Relaxed structures: LaAgAl4Ge2

Films of LaAgAl4Ge2 with (10-10) faces were cut to different thicknesses. Each has the bulk's composition, and bare surfaces. Indices refer to the conventional cell of the ordered crystal (R-3m). The in-plane lattice was held at the bulk's, and all atoms relaxed.

The (10-10) surface of LaAgAl4Ge2 (R-3m), 3.7 Å film, relaxed in PBEsol:
24
Lattice="4.2389 0 0 0 31.6873 0 0 0 15.4477" pbc="T T F"
Ge 2.119 29.473 5.522
Ag 2.119 5.705 5.905
Al 2.119 8.215 6.402
Al 2.119 3.196 6.468
Ge 2.119 12.386 6.577
Al 2.119 14.851 6.998
Al 2.119 27.57 7.047
Al 0 29.214 7.074
Ge 0 2.144 7.307
La 2.119 0.027 7.466
Al 0 4.848 7.465
La 0 10.562 7.724
Ag 0 26.406 7.724
Al 0 16.277 7.983
La 2.119 21.098 7.982
Ge 0 18.981 8.141
Al 2.119 6.274 8.45
Al 0 23.598 8.374
Al 2.119 25.242 8.401
Ge 2.119 8.738 8.87
Al 2.119 12.91 9.046
Al 2.119 17.929 8.979
Ag 2.119 15.42 9.543
Ge 2.119 23.339 9.926

The (10-10) surface of LaAgAl4Ge2 (R-3m), 4.9 Å film, relaxed in PBEsol:
32
Lattice="4.2389 0 0 0 31.6873 0 0 0 16.6715" pbc="T T F"
Ge 2.119 28.482 6.037
Al 2.119 7.478 6.497
Ag 2.119 4.931 6.555
Ge 0 20.212 6.571
Ge 2.119 13.401 6.71
Al 2.119 26.106 6.683
Al 2.119 15.871 6.78
La 2.119 22.384 6.831
Al 0 17.489 7.198
Al 0 27.87 7.496
Al 2.119 19.315 7.569
Ag 0 24.995 7.583
Al 0 4.345 7.723
Al 2.119 2.487 7.801
Ge 2.119 9.39 8.119
La 0 11.837 8.324
La 2.119 30.413 8.348
Ge 0 1.173 8.553
Al 2.119 6.217 8.948
Al 0 8.075 8.87
Ag 2.119 17.255 9.089
Al 0 22.934 9.103
Al 2.119 14.379 9.176
Al 2.119 24.76 9.473
La 0 19.865 9.841
Al 0 26.379 9.892
Al 0 16.144 9.988
Ge 0 28.849 9.961
Ag 0 5.632 10.117
Ge 2.119 22.038 10.101
Al 0 3.084 10.175
Ge 0 13.768 10.634

The (10-10) surface of LaAgAl4Ge2 (R-3m), 6.1 Å film, relaxed in PBEsol:
40
Lattice="4.2389 0 0 0 31.6873 0 0 0 17.8954" pbc="T T F"
Ge 2.119 12.782 6.032
Al 2.119 7.989 6.321
Ag 2.119 5.433 6.514
Al 2.119 15.158 6.495
Ge 2.119 29.556 6.669
Al 2.119 2.822 6.864
La 2.119 20.935 6.941
La 0 10.959 7.197
Ge 0 1.571 7.342
Al 0 4.427 7.492
Al 0 16.637 7.629
Al 2.119 27.301 7.56
Al 0 23.262 7.95
Ge 0 19.186 7.958
Ag 0 25.981 8.101
Al 0 29.053 8.147
Ge 2.119 9.226 8.529
Al 2.119 13.219 8.589
Al 2.119 6.701 8.784
La 2.119 0 8.948
Ag 2.119 15.844 8.948
Al 2.119 24.986 9.111
Al 2.119 18.468 9.307
Ge 2.119 22.461 9.367
Al 0 2.634 9.748
Ag 0 5.707 9.795
Al 0 8.426 9.946
Ge 0 12.501 9.937
Al 2.119 4.387 10.335
Al 0 15.05 10.267
Al 0 27.26 10.404
Ge 0 30.117 10.553
La 0 20.729 10.698
La 2.119 10.752 10.955
Al 2.119 28.865 11.032
Ge 2.119 2.131 11.226
Al 2.119 16.529 11.4
Ag 2.119 26.254 11.381
Al 2.119 23.698 11.575
Ge 2.119 18.906 11.863
